Relaxed surfaces of Si2GeC3 (Cmc21)

Miller indices refer to the conventional cell with roughly a = 9.3 Å, b = 5.4 Å, c = 5.1 Å. A slab's termination, or an adsorbate's site, needn't be the most stable one. Unless it was free, the lattice is the bulk crystal's, which may come from another functional.

A (310) slab (24 C, 8 Ge and 16 Si atoms), relaxed in r2SCAN+rVV10:
48
Lattice="5.1283 0 0 0 9.3545 0 0 0 22.9693" pbc="T T F"
Ge 2.67 3.141 7.145
C 4.477 3.175 7.075
C 4.399 6.241 7.137
C 4.4 9.3 7.051
Si 2.683 9.328 7.228
Si 2.675 6.251 7.261
Ge 5.098 1.538 7.812
Si 5.084 4.71 7.833
C 1.841 7.798 7.775
Si 5.081 7.792 7.792
C 1.928 1.512 7.875
C 1.847 4.735 7.88
Si 2.582 1.569 9.712
C 4.474 4.628 9.663
Si 2.587 4.662 9.69
Ge 2.598 7.815 9.708
C 4.566 7.853 9.656
C 4.466 1.562 9.754
C 1.899 3.122 10.505
Si 5.128 0.02 10.582
C 1.899 0.065 10.608
Si 0 3.12 10.555
Ge 0.011 6.227 10.59
C 1.991 6.182 10.609
Ge 2.576 3.137 12.38
C 4.555 3.182 12.36
Si 2.564 6.244 12.414
Si 2.564 9.344 12.387
C 4.463 9.299 12.361
C 4.463 6.242 12.465
C 1.902 7.802 13.215
Ge 0.034 1.549 13.261
C 2.001 1.511 13.314
Si 0.023 4.702 13.28
C 1.91 4.736 13.306
Si 0.017 7.795 13.257
C 4.411 4.629 15.089
Si 2.52 4.654 15.136
C 4.492 7.852 15.095
Si 2.517 1.572 15.177
C 4.405 1.566 15.194
Ge 2.534 7.826 15.157
Si 0.119 0.036 15.742
Si 0.111 3.113 15.708
C 1.835 3.123 15.833
Ge 0.105 6.223 15.824
C 1.836 0.064 15.918
C 1.913 6.189 15.894

A (010) slab (24 C, 8 Ge and 16 Si atoms), relaxed in r2SCAN+rVV10:
48
Lattice="5.1283 0 0 0 9.3574 0 0 0 22.9654" pbc="T T F"
C 1.834 1.615 7.051
C 1.834 7.742 7.051
Si 0.118 1.568 7.228
Ge 0.1 4.679 7.177
C 1.912 4.679 7.159
Si 0.118 7.789 7.228
Ge 2.529 0 7.769
C 4.485 0 7.77
Si 2.52 3.1 7.831
Si 2.52 6.257 7.831
C 4.411 3.067 7.879
C 4.411 6.29 7.879
Ge 0.029 0 9.727
C 1.994 0 9.745
Si 0.023 3.109 9.69
C 1.91 3.064 9.663
Si 0.023 6.248 9.69
C 1.91 6.294 9.663
C 4.555 4.679 10.506
Si 2.564 1.572 10.58
C 4.464 1.618 10.605
Ge 2.577 4.679 10.562
C 4.464 7.739 10.605
Si 2.564 7.785 10.58
Si 0 1.572 12.385
C 1.9 1.618 12.361
Ge 0.012 4.679 12.404
C 1.9 7.739 12.361
Si 0 7.785 12.385
C 1.991 4.679 12.46
Ge 2.593 0 13.239
C 4.558 0 13.22
Si 2.587 3.109 13.276
C 4.474 3.064 13.303
Si 2.587 6.248 13.276
C 4.474 6.294 13.303
C 1.847 3.067 15.087
Si 5.084 3.1 15.135
C 1.847 6.29 15.087
Si 5.084 6.257 15.135
C 1.921 0 15.195
Ge 5.094 0 15.197
Si 2.682 1.568 15.737
Si 2.682 7.789 15.737
Ge 2.664 4.679 15.788
C 4.476 4.679 15.807
C 4.399 1.615 15.915
C 4.399 7.742 15.915

A (100) slab (18 C, 6 Ge and 12 Si atoms), relaxed in r2SCAN+rVV10 with the first 12 atoms held:
36
Lattice="5.1283 0 0 0 5.4003 0 0 0 26.3614" pbc="T T F"
Si 5.125 1.808 11.629
Si 2.561 3.592 11.629
C 1.894 1.833 11.671
C 4.458 3.568 11.671
C 4.458 0.868 13.116
C 1.894 4.533 13.116
Si 2.561 0.892 13.158
Si 5.125 4.508 13.158
C 1.985 1.735 14.733
Ge 0.007 1.783 14.733
Ge 2.571 3.617 14.733
C 4.549 3.665 14.733
C 4.379 0.848 7.029
C 1.815 4.553 7.029
Si 2.64 0.724 7.176
Si 0.076 4.677 7.176
Si 5.109 1.811 8.425
C 1.87 1.85 8.418
Si 2.545 3.589 8.425
C 4.434 3.55 8.418
C 4.554 0.976 10.049
C 1.99 4.424 10.049
Ge 2.576 0.911 10.062
Ge 0.012 4.489 10.062
Si 2.565 0.887 16.305
C 4.462 0.875 16.346
Si 0.001 4.513 16.305
C 1.898 4.526 16.346
C 1.867 1.85 17.812
C 4.431 3.55 17.812
Si 5.106 1.807 17.876
Si 2.542 3.593 17.876
Ge 2.644 0.793 19.261
Ge 0.079 4.608 19.261
C 4.464 0.934 19.376
C 1.899 4.467 19.376

A (110) slab (18 C, 6 Ge and 12 Si atoms), relaxed in r2SCAN+rVV10:
36
Lattice="5.1283 0 0 0 5.4019 0 0 0 26.3738" pbc="T T F"
C 1.901 0.854 7.027
C 4.383 4.472 7.002
Ge 0.077 0.754 7.123
Si 2.651 4.643 7.168
C 1.871 3.55 8.435
Si 2.547 1.812 8.471
C 4.438 1.851 8.545
Si 5.111 3.592 8.452
C 4.558 4.529 10.012
Si 0.006 0.917 10.068
C 1.903 0.978 10.064
Ge 2.579 4.518 10.064
C 4.465 1.741 11.624
Si 2.567 1.787 11.623
Ge 0.012 3.598 11.643
C 1.99 3.571 11.688
C 1.902 0.873 13.128
Si 0.007 0.894 13.17
Si 2.571 4.518 13.204
C 4.466 4.539 13.246
Ge 2.576 1.814 14.731
C 4.554 1.841 14.686
C 1.9 3.671 14.75
Si 0.003 3.625 14.751
Ge 0.015 0.894 16.309
C 4.467 4.433 16.31
Si 2.57 4.495 16.305
C 1.994 0.882 16.361
C 1.873 3.561 17.828
Si 2.547 1.82 17.922
C 4.435 1.861 17.939
Si 5.111 3.6 17.903
Si 0.087 0.768 19.206
C 4.465 4.558 19.346
Ge 2.641 4.658 19.251
C 1.819 0.94 19.372

A (100) slab (36 C, 12 Ge and 24 Si atoms), relaxed in r2SCAN+rVV10:
72
Lattice="5.1283 0 0 0 10.8006 0 0 0 27.9361" pbc="T T F"
C 1.893 7.166 6.969
C 4.456 9.037 6.975
Ge 0.082 7.319 7.075
Ge 2.645 8.884 7.078
Si 2.525 6.239 8.438
Si 5.089 9.963 8.445
C 4.415 6.233 8.494
C 1.851 9.968 8.499
C 4.402 0.838 8.644
C 1.839 4.562 8.637
Si 2.671 0.784 8.769
Si 0.107 4.615 8.761
C 1.866 1.846 10.022
Si 5.105 1.802 10.02
Si 2.541 3.597 10.013
C 4.43 3.554 10.014
Si 0.015 7.22 10.038
C 1.91 7.232 9.984
Si 2.579 8.981 10.043
C 4.474 8.97 9.992
C 4.558 0.978 11.641
C 1.993 4.422 11.633
Ge 0.02 4.477 11.649
Ge 2.572 6.312 11.604
C 4.556 6.358 11.606
C 1.992 9.843 11.613
Ge 0.009 9.89 11.614
Ge 2.585 0.922 11.659
Si 0.002 1.804 13.218
Si 2.568 3.592 13.205
Si 0.007 7.213 13.184
C 1.903 7.233 13.227
Si 2.57 8.992 13.196
C 4.468 8.971 13.244
C 1.899 1.834 13.267
C 4.463 3.562 13.251
C 4.467 0.867 14.709
Si 0.004 4.509 14.731
C 1.899 4.538 14.686
Si 2.567 6.297 14.718
C 4.464 6.266 14.669
Si 0.006 9.909 14.74
C 1.904 9.93 14.692
Si 2.571 0.887 14.752
C 1.991 1.743 16.33
Ge 0.008 1.788 16.332
Ge 2.584 3.624 16.287
C 4.557 3.678 16.303
C 1.994 7.123 16.295
Ge 0.021 7.178 16.277
Ge 2.573 9.011 16.322
C 4.556 9.058 16.323
Si 2.579 0.88 17.898
C 1.866 4.546 17.922
Si 5.105 4.503 17.923
Si 2.541 6.298 17.916
C 4.43 6.255 17.914
Si 0.015 9.92 17.893
C 1.91 9.931 17.944
C 4.474 0.869 17.952
Si 2.671 3.486 19.175
Si 0.107 7.316 19.168
C 4.403 3.539 19.299
C 1.838 7.263 19.292
C 1.851 1.868 19.442
C 4.415 8.933 19.437
Si 5.089 1.862 19.498
Si 2.525 8.938 19.491
Ge 2.646 0.781 20.861
Ge 0.081 10.017 20.858
C 4.457 0.934 20.968
C 1.892 9.864 20.961
